Relaxed structures: C2/m CuAl(001) on Pm-3m Cu3Au(100)

3 cells of CuAl(001) on 5 of Cu3Au(100), with [130] along [012]; the film is strained by −1.2% and −3.3% in the plane and +1.9% along its normal. The learned potential PET-MAD placed the film on the substrate, for up to three pairs of terminations. DFT then relaxed up to 6 Å on each side of the interface, with the rest of the substrate held and the rest of the film rigid, and the same atoms of each slab alone.

The interface (45 Al, 20 Au and 105 Cu atoms), relaxed in r2SCAN+rVV10:
170
Lattice="3.726 7.4519 0 -7.4519 3.726 0 0 0 43.2" pbc="T T F"
Au -3.728 3.723 6.623
Au -0.002 3.723 6.623
Au -3.728 7.449 6.623
Au -0.002 7.449 6.623
Au 3.724 7.449 6.623
Cu -1.863 1.86 6.761
Cu -5.588 5.586 6.761
Cu -1.863 5.586 6.761
Cu 1.864 5.586 6.761
Cu -1.863 9.312 6.761
Cu -3.723 1.861 8.482
Cu 0.003 1.861 8.482
Cu -5.589 3.723 8.482
Cu -1.863 3.723 8.482
Cu -3.723 5.587 8.482
Cu 0.003 5.587 8.482
Cu -5.589 7.449 8.482
Cu -1.863 7.449 8.482
Cu 1.863 7.449 8.482
Cu -3.723 9.313 8.482
Cu -1.864 1.862 10.332
Au -3.727 3.725 10.342
Au -0.001 3.726 10.342
Cu -5.59 5.588 10.332
Cu -1.864 5.588 10.332
Cu 1.862 5.588 10.332
Au -3.727 7.452 10.342
Au -0.001 7.452 10.342
Au 3.725 7.452 10.342
Cu -1.864 9.314 10.332
Cu -3.726 1.863 12.184
Cu 0 1.863 12.184
Cu -5.589 3.726 12.184
Cu -1.863 3.726 12.184
Cu 1.863 3.726 12.184
Cu -3.726 5.589 12.184
Cu 0 5.589 12.184
Cu -1.863 7.452 12.184
Cu 1.863 7.452 12.184
Cu -3.726 9.315 12.184
Au 0 0 14.047
Cu -1.863 1.863 14.047
Au -3.726 3.726 14.047
Au 0 3.726 14.047
Cu -5.589 5.589 14.047
Cu -1.863 5.589 14.047
Cu 1.863 5.589 14.047
Au -3.726 7.452 14.047
Au 0 7.452 14.047
Cu -1.863 9.315 14.047
Cu -3.723 9.331 15.8
Cu -3.629 1.847 15.946
Cu -0.009 1.811 15.944
Cu -1.904 3.748 15.898
Cu -5.501 3.754 15.937
Cu -3.746 5.615 15.947
Cu 1.802 7.326 15.943
Cu -1.78 7.53 15.928
Cu 1.766 3.733 15.981
Cu -0.019 5.608 15.989
Cu -1.863 5.781 17.628
Cu -1.648 9.374 17.614
Cu -1.907 1.572 17.676
Au -3.757 7.672 17.67
Au -3.704 10.974 17.727
Au -0.227 3.644 17.813
Cu -5.538 5.511 17.768
Cu 1.648 5.675 17.932
Au -3.537 3.777 17.971
Au -0.096 7.487 18.638
Cu 1.734 3.636 19.338
Cu 0.111 1.497 19.551
Cu -1.966 2.694 19.744
Cu -5.506 3.556 19.698
Cu -3.363 6.231 19.652
Cu -2.422 8.57 19.697
Cu -1.207 5.003 19.819
Cu -4.099 10.23 20.191
Cu 0.973 5.651 20.62
Cu -3.353 4.229 20.844
Cu 1.606 7.986 20.79
Cu -0.377 9.384 20.945
Cu 0.041 3.304 21.121
Cu -5.332 5.648 21.078
Cu -1.183 7.044 21.052
Cu -4.406 8.024 21.155
Al 0.157 0.957 22.036
Al -2.397 8.998 22.181
Al -2.149 2.623 22.292
Al -3.291 6.219 22.293
Al -0.752 5.119 22.461
Al 2.41 6.209 22.544
Al -4.747 3.823 22.778
Al 0.188 7.796 22.893
Al 1.598 3.47 22.963
Cu -1.408 0.783 24.043
Cu -0.535 3.127 24.02
Cu -2.651 4.482 24.026
Cu -1.754 6.859 24.023
Cu -3.892 8.206 24.005
Cu -3.046 10.586 23.996
Al 0.736 1.475 25.346
Al -2.715 2.406 25.345
Al -3.937 6.125 25.338
Al -1.762 8.942 25.326
Cu -4.715 3.806 25.371
Cu 1.501 3.785 25.423
Al -0.489 5.212 25.379
Al 2.249 6.12 25.387
Cu 0.245 7.547 25.409
Cu -0.57 3.121 26.681
Cu -1.812 6.847 26.681
Cu -3.054 10.573 26.681
Cu -2.717 4.462 26.762
Cu -3.959 8.188 26.762
Cu 2.251 8.188 26.762
Al -4.683 3.827 28.004
Al 1.527 3.827 28.004
Al 0.285 7.553 28.004
Al 0.278 1.329 28.242
Al -0.964 5.055 28.242
Al -2.206 8.781 28.242
Al -2.21 2.557 28.476
Al -3.452 6.283 28.476
Al 2.758 6.283 28.476
Cu -5.417 5.647 29.719
Cu 0.793 5.647 29.719
Cu -0.449 9.373 29.719
Cu -6.321 3.263 29.799
Cu -0.111 3.263 29.799
Cu -1.353 6.989 29.799
Al -0.181 1.176 31.118
Cu -2.168 2.581 31.099
Al -4.159 3.989 31.08
Al -1.423 4.902 31.118
Cu -3.41 6.307 31.099
Cu 2.8 6.307 31.099
Al -5.401 7.715 31.08
Al 0.809 7.715 31.08
Al -2.665 8.628 31.118
Cu -6.362 3.255 32.445
Cu -0.152 3.255 32.445
Cu -5.469 5.622 32.396
Cu 0.741 5.622 32.396
Cu -1.394 6.981 32.445
Cu -0.501 9.348 32.396
Al -2.125 2.596 33.668
Al -3.367 6.322 33.668
Al 2.843 6.322 33.668
Al -4.605 3.839 33.929
Al 1.605 3.839 33.929
Al 0.363 7.565 33.929
Al 0.353 1.352 34.18
Al -0.889 5.078 34.18
Al -2.131 8.804 34.18
Cu -2.867 4.418 35.449
Cu -4.109 8.144 35.449
Cu 2.101 8.144 35.449
Cu -3.717 2.065 35.518
Cu -4.959 5.791 35.518
Cu 1.251 5.791 35.518
Al -1.522 2.797 36.619
Al -2.764 6.523 36.619
Al -4.006 10.249 36.619
Cu 0.429 1.38 36.709
Al -5.052 3.691 36.735
Al 1.158 3.691 36.735
Cu -0.813 5.106 36.709
Al -0.084 7.417 36.735
Cu -2.055 8.832 36.709

The strained slab of C2/m CuAl(001) alone (45 Al and 45 Cu atoms), relaxed in r2SCAN+rVV10:
90
Lattice="3.726 7.4519 0 -7.4519 3.726 0 0 0 28.8" pbc="T T F"
Cu -3.082 4.351 6.518
Cu -4.324 8.076 6.518
Cu 1.886 8.076 6.518
Cu -5.222 5.707 6.606
Cu 0.988 5.707 6.606
Cu -0.254 9.433 6.606
Al 0.243 1.319 7.748
Al -0.999 5.045 7.748
Al -2.241 8.771 7.748
Al -2.115 2.603 7.862
Al -3.357 6.329 7.862
Al 2.853 6.329 7.862
Al -4.775 3.787 8.181
Al 1.435 3.787 8.181
Al 0.193 7.512 8.181
Cu -1.438 0.758 9.539
Cu -0.501 3.142 9.522
Cu -2.68 4.484 9.539
Cu -1.743 6.868 9.522
Cu -3.922 8.21 9.539
Cu -2.985 10.594 9.522
Al -2.704 2.405 10.849
Al -6.703 5.216 10.813
Al -0.493 5.216 10.813
Al -3.946 6.131 10.849
Al 2.264 6.131 10.849
Al -1.735 8.942 10.813
Cu -4.701 3.811 10.873
Cu 1.509 3.811 10.873
Cu 0.267 7.537 10.873
Cu -1.454 0.747 12.233
Cu -0.549 3.131 12.152
Cu -2.696 4.473 12.233
Cu -1.791 6.857 12.152
Cu -3.938 8.198 12.233
Cu -3.033 10.583 12.152
Al -4.662 3.838 13.476
Al 1.548 3.838 13.476
Al 0.306 7.564 13.476
Al 0.299 1.34 13.713
Al -0.943 5.066 13.713
Al -2.185 8.791 13.713
Al -2.189 2.567 13.947
Al -3.431 6.293 13.947
Al 2.779 6.293 13.947
Cu -5.396 5.658 15.19
Cu 0.814 5.658 15.19
Cu -0.428 9.384 15.19
Cu -6.301 3.274 15.27
Cu -0.091 3.274 15.27
Cu -1.333 7 15.27
Al -0.16 1.186 16.59
Cu -2.147 2.591 16.57
Al -4.138 3.999 16.551
Al -1.402 4.912 16.59
Cu -3.389 6.317 16.57
Cu 2.821 6.317 16.57
Al -5.38 7.725 16.551
Al 0.83 7.725 16.551
Al -2.644 8.638 16.59
Cu -6.341 3.266 17.916
Cu -0.131 3.266 17.916
Cu -5.448 5.632 17.867
Cu 0.762 5.632 17.867
Cu -1.373 6.992 17.916
Cu -0.48 9.358 17.867
Al -2.104 2.606 19.139
Al -3.346 6.332 19.139
Al 2.863 6.332 19.139
Al -4.584 3.849 19.4
Al 1.626 3.849 19.4
Al 0.384 7.575 19.4
Al 0.374 1.362 19.651
Al -0.868 5.088 19.651
Al -2.11 8.814 19.651
Cu -2.846 4.429 20.92
Cu -4.088 8.155 20.92
Cu 2.122 8.155 20.92
Cu -3.696 2.076 20.989
Cu -4.938 5.802 20.989
Cu 1.272 5.802 20.989
Al -1.501 2.808 22.09
Al -2.743 6.534 22.09
Al -3.985 10.26 22.09
Cu 0.45 1.39 22.18
Al -5.031 3.702 22.206
Al 1.179 3.702 22.206
Cu -0.792 5.116 22.18
Al -0.063 7.428 22.206
Cu -2.034 8.842 22.18

The interface (45 Al, 20 Au and 105 Cu atoms), relaxed in r2SCAN+rVV10:
170
Lattice="3.726 7.4519 0 -7.4519 3.726 0 0 0 44.8" pbc="T T F"
Au -3.728 3.723 7.142
Au -0.002 3.723 7.142
Au -3.728 7.449 7.142
Au -0.002 7.449 7.142
Au 3.724 7.449 7.142
Cu -1.863 1.86 7.279
Cu -5.588 5.586 7.279
Cu -1.863 5.586 7.279
Cu 1.864 5.586 7.279
Cu -1.863 9.312 7.279
Cu -3.723 1.861 9
Cu 0.003 1.861 9
Cu -5.589 3.723 9
Cu -1.863 3.723 9
Cu -3.723 5.587 9
Cu 0.003 5.587 9
Cu -5.589 7.449 9
Cu -1.863 7.449 9
Cu 1.863 7.449 9
Cu -3.723 9.313 9
Cu -1.864 1.862 10.85
Cu -5.59 5.588 10.85
Cu -1.864 5.588 10.85
Cu 1.862 5.588 10.85
Cu -1.864 9.314 10.85
Au -3.727 3.725 10.861
Au -0.001 3.726 10.861
Au -3.727 7.452 10.861
Au -0.001 7.452 10.861
Au 3.725 7.452 10.861
Cu -3.726 1.863 12.702
Cu 0 1.863 12.702
Cu -5.589 3.726 12.702
Cu -1.863 3.726 12.702
Cu 1.863 3.726 12.702
Cu -3.726 5.589 12.702
Cu 0 5.589 12.702
Cu -1.863 7.452 12.702
Cu 1.863 7.452 12.702
Cu -3.726 9.315 12.702
Au 0 0 14.565
Cu -1.863 1.863 14.565
Au -3.726 3.726 14.565
Au 0 3.726 14.565
Cu -5.589 5.589 14.565
Cu -1.863 5.589 14.565
Cu 1.863 5.589 14.565
Au -3.726 7.452 14.565
Au 0 7.452 14.565
Cu -1.863 9.315 14.565
Cu 0.029 1.892 16.449
Cu -1.832 3.695 16.437
Cu -5.594 3.795 16.431
Cu -0.008 5.52 16.436
Cu -3.769 5.633 16.447
Cu 1.833 7.399 16.446
Cu -1.915 7.457 16.42
Cu -0.043 9.304 16.433
Cu 1.833 3.719 16.495
Cu -3.756 9.347 16.45
Cu -1.907 1.808 18.137
Cu -1.883 5.536 18.181
Cu -1.915 9.409 18.189
Au 0.022 0.098 18.312
Au -3.712 3.789 18.262
Cu 1.779 5.593 18.314
Au -0.13 7.322 18.281
Au -3.761 7.528 18.348
Au -0.02 3.638 18.477
Cu -5.505 5.617 18.549
Cu -0.065 9.233 19.819
Cu 1.721 7.585 20.07
Cu -3.994 9.536 20.138
Cu -1.942 3.225 20.223
Cu -3.196 5.817 20.24
Cu -2.03 7.999 20.226
Cu 1.775 3.873 20.389
Cu -0.538 5.47 20.409
Cu 0.458 1.457 20.526
Cu -4.766 3.839 20.651
Al 1.535 5.901 21.943
Al -0.285 3.312 21.976
Al -4.876 5.858 22.014
Al -3.457 2.134 22.103
Cu -3.797 8.155 22.12
Al -2.989 10.591 22.093
Cu -1.325 0.899 22.221
Cu -2.579 4.492 22.222
Al -1.735 6.79 22.239
Cu -4.639 3.836 23.425
Cu 0.647 1.495 23.514
Cu 1.643 3.878 23.464
Cu -0.525 5.185 23.534
Cu 0.4 7.562 23.461
Cu -1.813 8.898 23.495
Al -2.524 4.544 24.726
Al -3.744 8.244 24.723
Al -1.273 0.841 24.761
Al -3.774 2.06 24.974
Al -5.016 5.772 24.968
Al 1.245 5.795 24.975
Al -6.275 3.281 25.213
Al -0.054 3.313 25.229
Al -1.278 7.011 25.245
Cu -2.014 2.651 26.474
Cu -4.179 3.99 26.541
Cu -3.254 6.361 26.466
Cu 2.968 6.37 26.483
Cu -5.408 7.716 26.541
Cu 0.797 7.721 26.537
Al -0.759 0.988 27.843
Al -2.001 4.714 27.843
Al -3.243 8.44 27.843
Cu -6.219 3.307 27.862
Cu -0.009 3.307 27.862
Al -5.474 5.628 27.881
Al 0.735 5.628 27.881
Cu -1.251 7.033 27.862
Al -0.507 9.354 27.881
Cu -2.067 2.628 29.161
Cu -4.214 3.969 29.242
Cu -3.309 6.354 29.161
Cu 2.901 6.354 29.161
Cu -5.456 7.695 29.242
Cu 0.754 7.695 29.242
Al -6.18 3.334 30.485
Al 0.03 3.334 30.485
Al -1.212 7.06 30.485
Al -1.219 0.836 30.722
Al -2.461 4.562 30.722
Al -3.703 8.288 30.722
Al -3.707 2.064 30.956
Al -4.949 5.79 30.956
Al 1.261 5.79 30.956
Cu 0.538 1.429 32.199
Cu -0.704 5.154 32.199
Cu -1.946 8.88 32.199
Cu -1.609 2.77 32.279
Cu -2.85 6.496 32.279
Cu -4.093 10.222 32.279
Al -5.642 3.503 33.547
Al 0.568 3.503 33.547
Al -0.674 7.229 33.547
Cu -3.664 2.089 33.556
Al -2.927 4.405 33.596
Cu -4.906 5.815 33.556
Cu 1.304 5.815 33.556
Al -4.169 8.131 33.596
Al 2.041 8.131 33.596
Cu 0.509 1.411 34.853
Cu -1.637 2.766 34.875
Cu -0.733 5.137 34.853
Cu -2.879 6.492 34.875
Cu -1.975 8.863 34.853
Cu -4.121 10.218 34.875
Al -3.588 2.116 36.181
Al -4.83 5.842 36.181
Al 1.38 5.842 36.181
Al -6.223 3.307 36.503
Al -0.013 3.307 36.503
Al -1.255 7.033 36.503
Al -1.156 0.855 36.624
Al -2.398 4.581 36.624
Al -3.64 8.307 36.624
Cu -4.363 3.927 37.768
Cu 1.847 3.927 37.768
Cu -6.524 5.276 37.84
Cu -0.314 5.276 37.84
Cu 0.605 7.653 37.768
Cu -1.556 9.002 37.84

The strained slab of C2/m CuAl(001) alone (45 Al and 45 Cu atoms), relaxed in r2SCAN+rVV10:
90
Lattice="3.726 7.4519 0 -7.4519 3.726 0 0 0 28.8" pbc="T T F"
Al -3.359 2.221 6.543
Al -4.601 5.947 6.543
Al 1.609 5.947 6.543
Cu -1.39 0.807 6.575
Cu -2.632 4.533 6.574
Cu -3.874 8.259 6.575
Al -0.681 3.113 6.672
Al -1.923 6.839 6.672
Al -3.165 10.565 6.672
Cu -4.68 3.85 7.735
Cu 1.53 3.85 7.735
Cu 0.288 7.576 7.734
Cu 0.66 1.491 7.821
Cu -0.582 5.216 7.822
Cu -1.824 8.943 7.821
Al -1.312 0.833 9.091
Al -2.554 4.559 9.091
Al -3.796 8.284 9.092
Al -3.797 2.075 9.342
Al -5.039 5.801 9.342
Al 1.171 5.801 9.342
Al -6.278 3.318 9.618
Al -0.068 3.318 9.618
Al -1.31 7.043 9.618
Cu -2.04 2.66 10.854
Cu -4.193 4.013 10.914
Cu -3.282 6.386 10.854
Cu 2.929 6.386 10.854
Cu -5.435 7.739 10.914
Cu 0.775 7.739 10.914
Al -0.787 1.007 12.211
Cu -6.247 3.325 12.23
Cu -0.037 3.325 12.23
Al -2.029 4.733 12.211
Al -5.503 5.646 12.249
Al 0.707 5.646 12.249
Cu -1.28 7.051 12.23
Al -3.271 8.459 12.211
Al -0.535 9.372 12.249
Cu -2.095 2.647 13.529
Cu -3.337 6.372 13.529
Cu 2.873 6.372 13.529
Cu -4.242 3.988 13.61
Cu 1.968 3.988 13.61
Cu 0.726 7.714 13.61
Al -6.208 3.353 14.852
Al 0.002 3.353 14.852
Al -1.24 7.079 14.852
Al -1.247 0.855 15.09
Al -2.489 4.581 15.09
Al -3.731 8.307 15.09
Al -3.735 2.082 15.324
Al -4.977 5.808 15.324
Al 1.233 5.808 15.324
Cu 0.51 1.447 16.567
Cu -1.637 2.789 16.647
Cu -0.732 5.173 16.567
Cu -2.879 6.515 16.647
Cu -1.974 8.899 16.567
Cu -4.121 10.241 16.647
Cu -3.692 2.108 17.923
Al -5.67 3.522 17.915
Al 0.54 3.522 17.915
Cu -4.934 5.834 17.923
Cu 1.276 5.834 17.923
Al -0.702 7.248 17.915
Al -2.955 4.424 17.963
Al -4.197 8.149 17.963
Al 2.013 8.149 17.963
Cu 0.481 1.43 19.22
Cu -1.666 2.785 19.243
Cu -0.761 5.156 19.22
Cu -2.908 6.511 19.243
Cu -2.003 8.882 19.22
Cu -4.15 10.237 19.243
Al -3.616 2.135 20.549
Al -4.858 5.861 20.549
Al 1.352 5.861 20.549
Al -6.251 3.326 20.87
Al -0.041 3.326 20.87
Al -1.283 7.052 20.87
Al -1.184 0.874 20.992
Al -2.426 4.6 20.992
Al -3.668 8.326 20.992
Cu -4.391 3.946 22.135
Cu 1.819 3.946 22.135
Cu 0.577 7.672 22.135
Cu -6.553 5.294 22.207
Cu -0.343 5.294 22.207
Cu -1.585 9.02 22.207

The interface (45 Al, 20 Au and 105 Cu atoms), relaxed in r2SCAN+rVV10:
170
Lattice="3.726 7.4519 0 -7.4519 3.726 0 0 0 43.2" pbc="T T F"
Au -3.728 3.723 6.542
Au -0.002 3.723 6.542
Au -3.728 7.449 6.542
Au -0.002 7.449 6.542
Au 3.724 7.449 6.542
Cu -1.863 1.86 6.679
Cu -5.588 5.586 6.679
Cu -1.863 5.586 6.679
Cu 1.864 5.586 6.679
Cu -1.863 9.312 6.679
Cu -3.723 1.861 8.4
Cu 0.003 1.861 8.4
Cu -5.589 3.723 8.4
Cu -1.863 3.723 8.4
Cu -3.723 5.587 8.4
Cu 0.003 5.587 8.4
Cu -5.589 7.449 8.4
Cu -1.863 7.449 8.4
Cu 1.863 7.449 8.4
Cu -3.723 9.313 8.4
Cu -1.864 1.862 10.25
Au -3.727 3.725 10.261
Au -0.001 3.726 10.261
Cu -5.59 5.588 10.25
Cu -1.864 5.588 10.25
Cu 1.862 5.588 10.25
Au -3.727 7.452 10.261
Au -0.001 7.452 10.261
Au 3.725 7.452 10.261
Cu -1.864 9.314 10.25
Cu -3.726 1.863 12.103
Cu 0 1.863 12.103
Cu -5.589 3.726 12.103
Cu -1.863 3.726 12.103
Cu 1.863 3.726 12.103
Cu -3.726 5.589 12.103
Cu 0 5.589 12.103
Cu -1.863 7.452 12.103
Cu 1.863 7.452 12.103
Cu -3.726 9.315 12.103
Au 0 0 13.966
Cu -1.863 1.863 13.966
Au -3.726 3.726 13.966
Au 0 3.726 13.966
Cu -5.589 5.589 13.966
Cu -1.863 5.589 13.966
Cu 1.863 5.589 13.966
Au -3.726 7.452 13.966
Au 0 7.452 13.966
Cu -1.863 9.315 13.966
Cu 0.022 1.885 15.832
Cu -5.585 3.71 15.824
Cu -3.704 5.564 15.849
Cu -0.027 5.601 15.849
Cu -5.567 7.441 15.833
Cu 1.852 7.447 15.833
Cu -0.005 9.287 15.836
Cu -1.846 3.732 15.873
Cu -1.839 7.448 15.854
Cu -3.69 9.308 15.854
Cu 1.879 5.611 17.619
Au 0.013 0.047 17.667
Cu -1.862 1.855 17.652
Au -3.769 3.654 17.699
Au 0.084 3.745 17.73
Cu -5.548 5.559 17.737
Au -3.681 7.396 17.695
Cu -1.829 5.547 17.775
Au -0.001 7.456 17.795
Cu -1.864 9.286 17.797
Cu -1.881 3.589 19.408
Cu -3.843 9.366 19.357
Cu 0.061 1.863 19.536
Cu -3.715 5.425 19.595
Cu -5.418 7.348 19.618
Cu 1.818 7.683 19.648
Cu -5.597 3.684 19.703
Cu 0.388 5.65 19.689
Cu -1.846 7.328 19.667
Cu -0.158 9.289 19.862
Cu -1.62 5.267 21.042
Cu -0.13 0.153 21.229
Al 0.151 3.636 21.198
Cu -2.46 9.167 21.208
Cu 2.405 5.449 21.348
Cu -1.865 2.333 21.377
Cu -3.641 7.003 21.431
Cu -5.614 5.511 21.462
Al -3.547 4.155 21.841
Al -1.351 7.149 22.369
Al 1.393 7.733 22.357
Cu -0.454 9.344 22.447
Cu 0.433 5.581 22.613
Al -5.954 3.492 22.932
Al -5.516 7.451 23.143
Cu -0.052 1.732 23.181
Cu -1.529 4.75 23.58
Cu -3.618 6.069 23.746
Cu -2.772 8.566 23.672
Cu -2.371 2.455 23.849
Cu 2.612 6.172 23.775
Al -5.609 5.434 25.035
Al -0.628 9.247 25.034
Al 0.654 5.567 25.104
Al -0.543 3.068 25.205
Al -1.815 6.746 25.214
Al 1.897 8.044 25.448
Al -3.173 10.479 25.357
Al -3.074 4.273 25.51
Al -4.297 7.935 25.58
Cu -5.067 3.631 26.79
Cu 1.143 3.631 26.79
Cu -0.099 7.357 26.79
Cu 0.238 1.247 26.87
Cu -1.004 4.973 26.87
Cu -2.246 8.698 26.87
Al -3.81 1.972 28.151
Al -1.074 2.885 28.19
Cu -3.06 4.29 28.17
Al -5.052 5.698 28.151
Al 1.158 5.698 28.151
Al -2.316 6.611 28.19
Cu -4.302 8.016 28.17
Cu 1.908 8.016 28.17
Al -3.558 10.337 28.19
Cu -5.118 3.612 29.469
Cu 1.092 3.612 29.469
Cu -0.15 7.338 29.469
Cu 0.187 1.227 29.55
Cu -1.055 4.953 29.55
Cu -2.297 8.679 29.55
Al -3.021 4.318 30.793
Al -4.263 8.044 30.793
Al 1.947 8.044 30.793
Al -5.512 5.546 31.03
Al 0.698 5.546 31.03
Al -0.544 9.272 31.03
Al -0.548 3.048 31.265
Al -1.79 6.774 31.265
Al -3.032 10.499 31.265
Cu -2.515 2.407 32.504
Cu -4.653 3.762 32.547
Cu 1.557 3.762 32.547
Cu -3.757 6.133 32.504
Cu 2.453 6.133 32.504
Cu 0.315 7.488 32.547
Cu -0.491 3.078 33.82
Cu -1.733 6.804 33.82
Cu -2.975 10.53 33.82
Al -1.241 0.76 33.878
Al -2.483 4.486 33.878
Al -5.957 5.397 33.901
Al 0.252 5.397 33.901
Al -3.725 8.212 33.878
Al -0.989 9.123 33.901
Cu -2.543 2.394 35.186
Cu -4.67 3.756 35.229
Cu 1.54 3.756 35.229
Cu -3.785 6.12 35.186
Cu 2.425 6.12 35.186
Cu 0.298 7.482 35.229
Al -0.508 3.069 36.401
Al -1.75 6.795 36.401
Al -2.992 10.521 36.401
Al -2.91 4.34 36.879
Al -5.53 5.536 36.88
Al 0.68 5.536 36.88
Al -4.152 8.066 36.879
Al 2.058 8.066 36.879
Al -0.562 9.262 36.88

The strained slab of C2/m CuAl(001) alone (45 Al and 45 Cu atoms), relaxed in r2SCAN+rVV10:
90
Lattice="3.726 7.4519 0 -7.4519 3.726 0 0 0 28.8" pbc="T T F"
Cu -0.216 1.086 6.541
Cu -1.458 4.813 6.542
Cu -2.699 8.539 6.54
Cu -2.175 2.504 6.565
Cu -3.415 6.231 6.566
Cu 2.796 6.23 6.567
Al -6.249 3.215 7.677
Al -0.041 3.215 7.677
Al -3.565 4.111 7.714
Al -1.282 6.942 7.677
Al -4.807 7.836 7.713
Al 1.403 7.836 7.713
Cu -5.539 5.523 7.855
Cu 0.671 5.522 7.854
Cu -0.57 9.248 7.859
Cu -0.118 1.119 9.127
Cu -1.36 4.845 9.127
Cu -2.603 8.571 9.127
Cu -2.283 2.468 9.18
Cu -3.525 6.194 9.181
Cu 2.685 6.194 9.181
Al -5.476 5.545 10.406
Al 0.734 5.545 10.406
Al -0.507 9.271 10.408
Al -0.498 3.061 10.613
Al -1.74 6.788 10.614
Al -2.982 10.513 10.614
Al -3.019 4.293 10.874
Al -4.261 8.018 10.874
Al 1.949 8.018 10.874
Cu -4.975 3.648 12.125
Cu 1.235 3.648 12.125
Cu -0.007 7.374 12.125
Cu 0.33 1.264 12.205
Cu -0.912 4.99 12.205
Cu -2.154 8.716 12.205
Al -3.717 1.989 13.486
Al -0.981 2.902 13.525
Cu -2.968 4.308 13.505
Al -4.959 5.715 13.486
Al 1.25 5.715 13.486
Al -2.223 6.628 13.525
Cu -4.21 8.033 13.505
Cu 2 8.033 13.505
Al -3.465 10.354 13.525
Cu -5.026 3.629 14.804
Cu 1.184 3.629 14.804
Cu -0.058 7.355 14.804
Cu 0.279 1.244 14.885
Cu -0.963 4.97 14.885
Cu -2.205 8.696 14.885
Al -2.929 4.335 16.128
Al -4.171 8.061 16.128
Al 2.039 8.061 16.128
Al -5.42 5.563 16.365
Al 0.79 5.563 16.365
Al -0.452 9.289 16.365
Al -0.456 3.065 16.599
Al -1.698 6.79 16.599
Al -2.94 10.517 16.599
Cu -2.423 2.424 17.839
Cu -3.665 6.15 17.839
Cu 2.545 6.15 17.839
Cu -4.56 3.779 17.882
Cu 1.65 3.779 17.882
Cu 0.408 7.505 17.882
Al -1.149 0.777 19.213
Cu -0.398 3.095 19.155
Al -2.391 4.503 19.213
Al -5.865 5.414 19.236
Al 0.345 5.414 19.236
Cu -1.64 6.821 19.155
Al -3.633 8.229 19.213
Al -0.897 9.14 19.236
Cu -2.882 10.547 19.155
Cu -2.451 2.411 20.521
Cu -3.693 6.137 20.521
Cu 2.517 6.137 20.521
Cu -4.577 3.773 20.564
Cu 1.633 3.773 20.564
Cu 0.391 7.499 20.564
Al -0.415 3.086 21.736
Al -1.657 6.812 21.736
Al -2.899 10.538 21.736
Al -2.818 4.357 22.214
Al -5.437 5.553 22.215
Al 0.773 5.553 22.215
Al -4.06 8.084 22.214
Al 2.15 8.084 22.214
Al -0.469 9.279 22.215
